Relaxed structures from a DFT study of a free-standing (011) film of 10 cation layers cut from polar orthorhombic (Pca21) HfO2; polar axis c, bare

They can include metastable forms, forms that only their symmetry keeps from distorting, and reference structures, such as a clean host or a free molecule. Many lattices were held, and may come from another functional. Learned potentials proposed many of the starting structures, and made any amorphous part.

A film (20 Hf and 40 O atoms), relaxed in r2SCAN+rVV10:
60
Lattice="5.2247 0 0 0 7.1084 0 0 0 30.8" pbc="T T F"
O 1.487 1.704 7.046
O 4.192 1.651 6.976
O 1.099 5.282 7.203
Hf 0.318 0.071 7.336
O 3.784 4.56 7.406
Hf 0.172 3.361 7.507
Hf 2.911 1.643 8.663
O 4.133 6.916 8.741
Hf 2.609 5.289 8.846
O 1.506 0.064 8.954
O 1.743 3.377 9.054
O 4.526 2.801 9.208
O 3.829 5.075 10.518
O 1.244 5.354 10.674
Hf 5.098 6.996 10.725
O 3.338 1.075 10.752
Hf 0.2 3.569 10.884
O 0.787 1.59 11.206
O 4.089 3.319 12.371
Hf 2.808 5.197 12.443
Hf 2.5 1.715 12.538
O 1.499 3.586 12.527
O 4.536 6.424 12.572
O 1.873 6.882 12.952
O 3.811 1.506 14.13
O 1.207 1.799 14.303
Hf 5.079 3.394 14.307
O 3.355 4.668 14.354
Hf 0.173 7.076 14.39
O 0.767 5.106 14.751
O 4.076 6.846 15.944
Hf 2.78 1.608 16.039
O 1.456 0.01 16.082
Hf 2.468 5.285 16.131
O 4.492 2.868 16.166
O 1.855 3.321 16.536
O 3.786 5.069 17.71
O 3.306 1.046 17.94
O 1.189 5.345 17.883
Hf 5.043 6.925 17.926
Hf 0.137 3.519 17.964
O 0.724 1.55 18.316
O 3.998 3.264 19.48
Hf 2.739 5.181 19.581
Hf 2.402 1.709 19.678
O 1.392 3.562 19.683
O 4.474 6.375 19.79
O 1.796 6.862 20.131
O 3.764 1.446 21.195
O 1.222 1.795 21.51
Hf 4.987 3.317 21.465
O 3.274 4.591 21.485
Hf 0.056 7.067 21.733
O 0.679 5.081 21.948
Hf 2.706 1.634 23.049
Hf 2.341 5.244 23.114
O 3.829 6.774 23.122
O 4.488 2.61 23.205
O 1.382 7.104 23.353
O 2.078 3.418 23.824

A film (20 Hf and 40 O atoms), relaxed in r2SCAN+rVV10:
60
Lattice="5.2247 0 0 0 7.1084 0 0 0 30.7" pbc="T T F"
O 2.831 1.554 7.015
O 2.831 5.108 7.015
O 0.401 1.554 7.081
O 0.401 5.108 7.081
Hf 1.686 3.331 7.415
Hf 1.686 6.885 7.415
Hf 4.236 1.553 8.545
Hf 4.236 5.107 8.545
O 3.114 3.331 8.823
O 3.114 6.885 8.823
O 0.397 3.331 8.964
O 0.397 6.885 8.964
O 4.554 1.553 10.684
O 4.554 5.107 10.684
O 1.842 1.552 10.818
O 1.842 5.106 10.818
Hf 0.806 3.329 11.04
Hf 0.806 6.883 11.04
Hf 3.31 1.552 12.312
Hf 3.31 5.106 12.312
O 2.265 3.329 12.542
O 2.265 6.884 12.542
O 4.777 3.329 12.635
O 4.777 6.883 12.635
O 3.776 1.552 14.385
O 3.776 5.106 14.385
O 1.072 1.552 14.489
O 1.072 5.106 14.489
Hf 0.035 3.329 14.698
Hf 0.035 6.884 14.698
Hf 2.536 1.552 16.004
Hf 2.536 5.106 16.004
O 1.5 3.329 16.212
O 1.5 6.884 16.212
O 4.02 3.328 16.317
O 4.02 6.883 16.317
O 3.018 1.552 18.066
O 3.018 5.106 18.066
O 0.306 1.552 18.162
O 0.306 5.106 18.162
Hf 4.487 3.329 18.39
Hf 4.487 6.884 18.39
Hf 1.767 1.553 19.663
Hf 1.768 5.107 19.663
O 0.731 3.33 19.885
O 0.731 6.884 19.885
O 3.245 3.328 20.019
O 3.245 6.882 20.019
O 2.184 1.551 21.737
O 2.184 5.106 21.737
O 4.692 1.551 21.88
O 4.692 5.106 21.88
Hf 3.573 3.329 22.157
Hf 3.573 6.883 22.157
Hf 0.899 1.552 23.287
Hf 0.899 5.106 23.287
O 2.189 3.329 23.623
O 2.189 6.883 23.623
O 4.984 3.329 23.685
O 4.984 6.883 23.685
